Relaxed structures: I41/a CaMoO4(112) on P63mc CdSe(10-10)

2 cells of CaMoO4(112) on 3 of CdSe(10-10), with [1-10] along [0001]; the film is strained by −3.8% and −4.3% in the plane and +3.8% along its normal. The learned potential PET-MAD placed the film on the substrate, for up to three pairs of terminations. DFT then relaxed up to 6 Å on each side of the interface, with the rest of the substrate held and the rest of the film rigid, and the same atoms of each slab alone.

The interface (24 Ca, 36 Cd, 24 Mo, 96 O and 36 Se atoms), relaxed in r2SCAN+rVV10:
216
Lattice="0 7.0487 0 -12.9854 0 0 0 0 56" pbc="T T F"
Se -10.822 4.154 7.505
Se -6.494 4.154 7.505
Se -2.165 4.154 7.505
Cd -10.818 6.536 8.341
Cd -6.49 6.536 8.341
Cd -2.161 6.536 8.341
Cd -8.657 3.524 8.853
Cd -4.328 3.524 8.853
Cd 0 3.524 8.853
Se -8.656 0.805 8.972
Se -4.327 0.805 8.972
Se 0.001 0.805 8.972
Se -8.658 4.354 11.406
Se -4.329 4.354 11.406
Se -0.001 4.354 11.406
Cd -8.656 7.003 11.492
Cd -4.328 7.003 11.492
Cd 0.001 7.003 11.492
Se -10.821 0.87 12.684
Se -6.493 0.87 12.684
Se -2.164 0.87 12.684
Cd -10.821 3.523 12.684
Cd -6.493 3.523 12.684
Cd -2.164 3.523 12.684
Se -10.821 4.394 15.183
Se -6.493 4.394 15.183
Se -2.164 4.394 15.183
Cd -10.821 7.047 15.183
Cd -6.493 7.047 15.183
Cd -2.164 7.047 15.183
Se -8.657 0.87 16.433
Se -4.329 0.87 16.433
Se 0 0.87 16.433
Cd -8.657 3.523 16.433
Cd -4.329 3.523 16.433
Cd 0 3.523 16.433
Se -8.657 4.394 18.932
Se -4.329 4.394 18.932
Se 0 4.394 18.932
Cd -8.657 7.047 18.932
Cd -4.329 7.047 18.932
Cd 0 7.047 18.932
Se -10.821 0.87 20.181
Se -6.493 0.87 20.181
Se -2.164 0.87 20.181
Cd -10.821 3.523 20.181
Cd -6.493 3.523 20.181
Cd -2.164 3.523 20.181
Se -10.821 4.394 22.68
Se -6.493 4.394 22.68
Se -2.164 4.394 22.68
Cd -10.821 7.047 22.68
Cd -6.493 7.047 22.68
Cd -2.164 7.047 22.68
Cd -0.001 3.384 23.779
Cd -4.323 3.474 23.819
Se -4.332 0.852 23.906
Se -12.975 0.767 24.021
Se -8.66 0.871 24.007
Cd -8.668 3.536 23.956
Se -0.011 4.32 26.229
Se -4.251 4.439 26.253
Cd -4.368 0.05 26.428
Se -8.731 4.487 26.459
Cd -8.646 0.137 26.576
Cd -12.922 6.959 26.605
Cd -2.155 3.277 27.262
Cd -6.455 3.48 27.285
Cd -10.895 3.414 27.555
Se -2.194 0.727 27.74
Se -6.425 0.941 27.816
Se -10.824 0.819 28.033
O -5.796 4.911 28.98
O -11.982 5 28.968
O -1.903 4.725 29.768
O -4.103 3.034 30.037
O -8.363 4.86 29.976
O -10.622 3.237 30.166
O -8.094 2.048 30.365
O -1.533 1.995 30.482
Mo -12.163 5.19 30.679
Mo -5.811 5.181 30.684
Ca -2.398 6.914 30.684
Ca -8.945 6.998 30.719
Ca -12.252 1.717 30.826
Ca -5.813 1.717 30.796
Mo -2.548 3.419 30.763
Mo -9.009 3.486 30.85
O -0.161 6.658 30.887
O -6.701 6.687 31.006
O -4.173 5.585 31.269
O -10.623 5.645 31.465
O -12.885 3.812 31.559
O -6.407 3.773 31.614
O -3.811 1.345 32.08
O -10.27 1.407 32.09
O -2.536 3.793 32.53
O -8.982 3.759 32.626
O -12.895 1.373 33.086
O -6.409 1.386 33.109
O -8.632 6.748 33.213
O -2.131 6.715 33.178
O -12.589 5.626 33.641
O -6.085 5.617 33.634
Mo -3.748 1.699 33.832
Mo -10.233 1.724 33.858
Ca -7.022 3.511 33.949
Ca -0.555 3.52 33.885
Ca -10.289 5.265 33.917
Ca -3.794 5.25 33.89
Mo -7.06 -0.001 33.983
Mo -0.579 0.005 33.98
O -11.224 3.145 34.184
O -4.71 3.135 34.182
O -2.164 1.995 34.596
O -4.399 0.333 34.743
O -10.901 0.351 34.741
O -8.672 2.018 34.659
O -8.345 4.987 35.286
O -1.852 4.987 35.286
O -7.015 0.31 35.741
O -0.522 0.31 35.741
O -10.957 4.955 36.291
O -4.465 4.955 36.291
O -6.659 3.241 36.389
O -0.166 3.241 36.389
O -10.644 2.114 36.838
O -4.152 2.114 36.838
Ca -11.579 0.017 37.12
Ca -5.087 0.017 37.12
Ca -8.332 1.765 37.107
Ca -1.839 1.765 37.107
Mo -8.316 5.27 37.054
Mo -1.824 5.27 37.054
Mo -11.593 3.56 37.174
Mo -5.101 3.56 37.174
O -9.263 6.717 37.394
O -2.77 6.717 37.394
O -6.753 5.577 37.834
O -0.26 5.577 37.834
O -8.955 3.876 37.94
O -2.462 3.876 37.94
O -12.902 1.462 38.49
O -6.41 1.462 38.49
O -11.572 3.834 38.946
O -5.08 3.834 38.946
O -9.022 1.431 39.495
O -2.529 1.431 39.495
O -11.216 6.765 39.593
O -4.723 6.765 39.593
O -8.709 5.639 40.042
O -2.216 5.639 40.042
Mo -12.874 1.746 40.259
Mo -6.381 1.746 40.259
Ca -9.644 3.541 40.325
Ca -3.151 3.541 40.325
Ca -12.889 5.289 40.311
Ca -6.396 5.289 40.311
Mo -9.658 0.036 40.379
Mo -3.165 0.036 40.379
O -7.327 3.192 40.599
O -0.835 3.192 40.599
O -11.31 2.053 41.038
O -4.817 2.053 41.038
O -7.02 0.352 41.145
O -0.527 0.352 41.145
O -10.967 4.987 41.695
O -4.474 4.987 41.695
O -9.637 0.31 42.15
O -3.144 0.31 42.15
O -7.074 4.963 42.7
O -0.581 4.963 42.7
O -9.299 3.285 42.804
O -2.806 3.285 42.804
O -6.748 2.159 43.283
O -0.255 2.159 43.283
Mo -10.929 5.3 43.443
Mo -4.436 5.3 43.443
Ca -7.698 0.063 43.561
Ca -1.205 0.063 43.561
Ca -10.922 1.768 43.551
Ca -4.429 1.768 43.551
Mo -7.731 3.589 43.592
Mo -1.239 3.589 43.592
O -11.898 6.725 43.798
O -5.405 6.725 43.798
O -9.368 5.638 44.227
O -2.875 5.638 44.227
O -11.543 3.906 44.337
O -5.051 3.906 44.337
O -8.981 1.589 44.938
O -2.489 1.589 44.938
O -7.674 3.967 45.34
O -1.181 3.967 45.34
O -11.503 1.457 45.946
O -5.01 1.457 45.946
O -7.342 6.727 46.038
O -0.849 6.727 46.038
Ca -12.174 3.495 46.556
Ca -5.681 3.495 46.556
Ca -9.118 5.404 46.575
Ca -2.625 5.404 46.575
O -11.357 5.594 46.558
O -4.864 5.594 46.558
Mo -8.992 1.843 46.732
Mo -2.499 1.843 46.732
Mo -12.27 0.063 46.816
Mo -5.778 0.063 46.816
O -9.909 3.307 47.207
O -3.417 3.307 47.207
O -7.377 2.178 47.342
O -0.884 2.178 47.342
O -9.562 0.418 47.577
O -3.07 0.418 47.577
O -12.45 0.195 48.496
O -5.957 0.195 48.496

The strained slab of I41/a CaMoO4(112) alone (24 Ca, 24 Mo and 96 O atoms), relaxed in r2SCAN+rVV10:
144
Lattice="0 7.0487 0 -12.9854 0 0 0 0 33.6" pbc="T T F"
O -12.034 5.097 7.03
O -5.541 5.098 7.031
O -8.417 4.866 7.955
O -1.925 4.866 7.956
O -10.623 3.13 8.191
O -4.13 3.13 8.191
O -8.085 1.994 8.333
O -1.592 1.994 8.332
Mo -12.206 5.227 8.712
Mo -5.713 5.227 8.713
Mo -9.008 3.455 8.805
Mo -2.516 3.455 8.805
Ca -8.87 6.94 8.938
Ca -2.377 6.94 8.938
Ca -12.311 1.798 8.953
Ca -5.819 1.798 8.953
O -6.63 6.744 8.976
O -0.138 6.745 8.976
O -10.637 5.619 9.486
O -4.144 5.618 9.487
O -12.965 3.834 9.594
O -6.473 3.834 9.593
O -10.308 1.333 10.176
O -3.816 1.333 10.176
O -9.011 3.711 10.599
O -2.518 3.711 10.6
O -12.926 1.398 11.18
O -6.433 1.398 11.18
O -8.616 6.711 11.293
O -2.123 6.711 11.293
O -12.579 5.627 11.718
O -6.086 5.627 11.718
Mo -10.245 1.715 11.923
Mo -3.752 1.715 11.923
Ca -7.059 3.533 11.967
Ca -0.567 3.533 11.967
Ca -10.288 5.243 11.958
Ca -3.796 5.243 11.958
Mo -7.052 0.005 12.073
Mo -0.56 0.005 12.073
O -11.23 3.143 12.243
O -4.737 3.143 12.243
O -8.674 2.008 12.71
O -2.181 2.008 12.71
O -10.913 0.345 12.819
O -4.42 0.345 12.819
O -8.349 4.986 13.37
O -1.856 4.986 13.37
O -7.019 0.309 13.825
O -0.526 0.309 13.825
O -10.961 4.955 14.375
O -4.468 4.955 14.375
O -6.662 3.24 14.473
O -0.17 3.24 14.473
O -10.648 2.113 14.922
O -4.156 2.113 14.922
Mo -8.32 5.269 15.139
Mo -1.828 5.269 15.139
Ca -11.583 0.016 15.205
Ca -5.09 0.016 15.205
Ca -8.335 1.764 15.191
Ca -1.843 1.764 15.191
Mo -11.597 3.559 15.259
Mo -5.104 3.559 15.259
O -9.267 6.716 15.478
O -2.774 6.716 15.478
O -6.756 5.576 15.918
O -0.264 5.576 15.918
O -8.959 3.875 16.024
O -2.466 3.875 16.024
O -12.906 1.461 16.574
O -6.414 1.461 16.574
O -11.576 3.833 17.03
O -5.083 3.833 17.03
O -9.026 1.43 17.58
O -2.533 1.43 17.58
O -11.22 6.764 17.678
O -4.727 6.764 17.678
O -8.713 5.638 18.127
O -2.22 5.638 18.127
Mo -12.878 1.745 18.343
Mo -6.385 1.745 18.343
Ca -9.648 3.54 18.409
Ca -3.155 3.54 18.409
Ca -12.893 5.288 18.396
Ca -6.4 5.288 18.396
Mo -9.662 0.035 18.463
Mo -3.169 0.035 18.463
O -7.331 3.192 18.683
O -0.839 3.192 18.683
O -11.314 2.052 19.123
O -4.821 2.052 19.123
O -7.024 0.351 19.229
O -0.531 0.351 19.229
O -10.971 4.986 19.779
O -4.478 4.986 19.779
O -9.641 0.309 20.235
O -3.148 0.309 20.235
O -7.077 4.962 20.784
O -0.585 4.962 20.784
O -9.303 3.284 20.889
O -2.81 3.284 20.889
O -6.751 2.158 21.368
O -0.259 2.158 21.368
Mo -10.933 5.299 21.527
Mo -4.44 5.299 21.527
Ca -7.701 0.062 21.646
Ca -1.209 0.062 21.646
Ca -10.926 1.767 21.636
Ca -4.433 1.767 21.636
Mo -7.735 3.588 21.676
Mo -1.243 3.588 21.676
O -11.902 6.724 21.882
O -5.409 6.724 21.882
O -9.372 5.637 22.311
O -2.879 5.637 22.311
O -11.547 3.905 22.421
O -5.055 3.905 22.421
O -8.985 1.588 23.023
O -2.493 1.588 23.023
O -7.678 3.967 23.424
O -1.185 3.967 23.424
O -11.507 1.456 24.03
O -5.014 1.456 24.03
O -7.346 6.726 24.122
O -0.853 6.726 24.122
Ca -12.178 3.495 24.64
Ca -5.685 3.495 24.64
O -11.361 5.593 24.642
O -4.868 5.593 24.642
Ca -9.122 5.404 24.659
Ca -2.629 5.404 24.659
Mo -8.996 1.842 24.817
Mo -2.503 1.842 24.817
Mo -12.274 0.062 24.901
Mo -5.782 0.062 24.901
O -9.913 3.307 25.291
O -3.421 3.307 25.291
O -7.38 2.177 25.426
O -0.888 2.177 25.426
O -9.566 0.417 25.661
O -3.074 0.417 25.661
O -12.454 0.194 26.58
O -5.961 0.194 26.58
